Relaxed crystal structures

LiAg2SbSeS3 (Cm), relaxed in r2SCAN+rVV10:
{"group": "Cm", "cell": {"a": 8.153, "b": 8.089, "c": 7.09, "beta": 125}, "sites": [["Ag", "4b", 0, 0.2311, 0], ["Li", "2a", 0.4912, 0, 0.4734], ["Sb", "2a", 0.9911, 0, 0.4893], ["Se", "2a", 0.3644, 0, 0.7379], ["S", "2a", 0.8589, 0, 0.7123], ["S", "4b", 0.3754, 0.261, 0.2523]]}

KLiAgSbS4 (I-4), relaxed in r2SCAN+rVV10:
{"group": "I-4", "cell": {"a": 6.768, "c": 8.38}, "sites": [["K", "2a", 0, 0, 0], ["Sb", "2b", 0, 0, 0.5], ["Ag", "2c", 0, 0.5, 0.25], ["Li", "2d", 0, 0.5, 0.75], ["S", "8g", 0.207, 0.1948, 0.3401]]}

KLiAgAsS4 (I-4), relaxed in r2SCAN+rVV10:
{"group": "I-4", "cell": {"a": 6.63, "c": 8.172}, "sites": [["K", "2a", 0, 0, 0], ["As", "2b", 0, 0, 0.5], ["Ag", "2c", 0, 0.5, 0.25], ["Li", "2d", 0, 0.5, 0.75], ["S", "8g", 0.1971, 0.1845, 0.3488]]}

KLiAgAsSe2S2 (C2), relaxed in r2SCAN+rVV10:
{"group": "C2", "cell": {"a": 9.495, "b": 8.313, "c": 6.791, "beta": 134.23}, "sites": [["K", "2a", 0, 0, 0], ["As", "2a", 0, 0.4966, 0], ["Ag", "2b", 0, 0.7606, 0.5], ["Li", "2b", 0, 0.2832, 0.5], ["S", "4c", 0.1829, 0.348, 0.9887], ["Se", "4c", 0.7954, 0.6545, 0.6056]]}

KNaAgSbS4 (I-4), relaxed in r2SCAN+rVV10:
{"group": "I-4", "cell": {"a": 7.062, "c": 8.217}, "sites": [["K", "2a", 0, 0, 0], ["Sb", "2b", 0, 0, 0.5], ["Ag", "2c", 0, 0.5, 0.25], ["Na", "2d", 0, 0.5, 0.75], ["S", "8g", 0.1848, 0.2059, 0.3414]]}

Na2AgSbS4 (I-4), relaxed in r2SCAN+rVV10:
{"group": "I-4", "cell": {"a": 7.19, "c": 7.448}, "sites": [["Na", "2a", 0, 0, 0], ["Sb", "2b", 0, 0, 0.5], ["Ag", "2c", 0, 0.5, 0.25], ["Na", "2d", 0, 0.5, 0.75], ["S", "8g", 0.1792, 0.1985, 0.3192]]}

K2AgSbS4 (I-4), relaxed in r2SCAN+rVV10:
{"group": "I-4", "cell": {"a": 7.436, "c": 7.986}, "sites": [["K", "2a", 0, 0, 0], ["Sb", "2b", 0, 0, 0.5], ["Ag", "2c", 0, 0.5, 0.25], ["K", "2d", 0, 0.5, 0.75], ["S", "8g", 0.1592, 0.214, 0.3409]]}

KLiAgSbSeS3 (P1), relaxed in r2SCAN+rVV10:
{"group": "P1", "cell": {"a": 6.848, "b": 6.844, "c": 6.422, "alpha": 57.62, "beta": 58.63, "gamma": 90.7}, "sites": [["K", "1a", 0, 0, 0], ["Sb", "1a", 0.5149, 0.49, -0.0027], ["Ag", "1a", 0.7469, 0.2306, 0.512], ["Li", "1a", 0.2541, 0.7378, 0.5289], ["S", "1a", 0.8783, 0.8453, 0.6784], ["S", "1a", 0.4659, 0.4545, 0.6818], ["S", "1a", 0.5445, 0.1243, 0.3224], ["Se", "1a", 0.1511, 0.5466, 0.3187]]}

RbAg2AsS4 (P3121), relaxed in r2SCAN+rVV10:
{"group": "P3_121", "cell": {"a": 6.472, "c": 16.227}, "sites": [["Rb", "3b", 0.4446, 0, "5/6"], ["As", "3a", 0.284, 0, "1/3"], ["Ag", "6c", 0.3824, 0.0865, 0.0723], ["S", "6c", 0.4884, 0.0168, 0.4424], ["S", "6c", 0.9296, 0.6834, 0.3431]]}

KLiAgSbS4 (P-421m), relaxed in r2SCAN:
{"group": "P-42_1m", "cell": {"a": 6.786, "c": 8.584}, "sites": [["K", "2c", 0, 0.5, 0.2538], ["Li", "2a", 0, 0, 0], ["Ag", "2b", 0, 0, 0.5], ["Sb", "2c", 0, 0.5, 0.7626], ["S", "4e", 0.1983, 0.6983, 0.6009], ["S", "4e", 0.2982, 0.7982, 0.084]]}

K2LiAg3Sb2S8 (P-4), relaxed in r2SCAN:
{"group": "P-4", "cell": {"a": 6.821, "c": 8.618}, "sites": [["Ag", "1a", 0, 0, 0], ["Ag", "1c", 0.5, 0.5, 0], ["Ag", "1b", 0, 0, 0.5], ["Li", "1d", 0.5, 0.5, 0.5], ["K", "2g", 0, 0.5, 0.7518], ["Sb", "2g", 0, 0.5, 0.2563], ["S", "4h", 0.1981, 0.6991, 0.0975], ["S", "4h", 0.2047, 0.3043, 0.4109]]}

K3Li2Ag4Sb3S12 (I-4), relaxed in r2SCAN+rVV10:
{"group": "I-4", "cell": {"a": 6.802, "c": 25.119}, "sites": [["Ag", "2a", 0, 0, 0], ["Ag", "2b", 0, 0, 0.5], ["Ag", "4e", 0, 0, 0.3336], ["Li", "4e", 0, 0, 0.1672], ["K", "2c", 0, 0.5, 0.25], ["K", "4f", 0, 0.5, 0.5831], ["Sb", "2d", 0, 0.5, 0.75], ["Sb", "4f", 0, 0.5, 0.0858], ["S", "8g", 0.2002, 0.6992, 0.032], ["S", "8g", 0.1968, 0.2937, 0.1382], ["S", "8g", 0.2065, 0.6938, 0.6967]]}
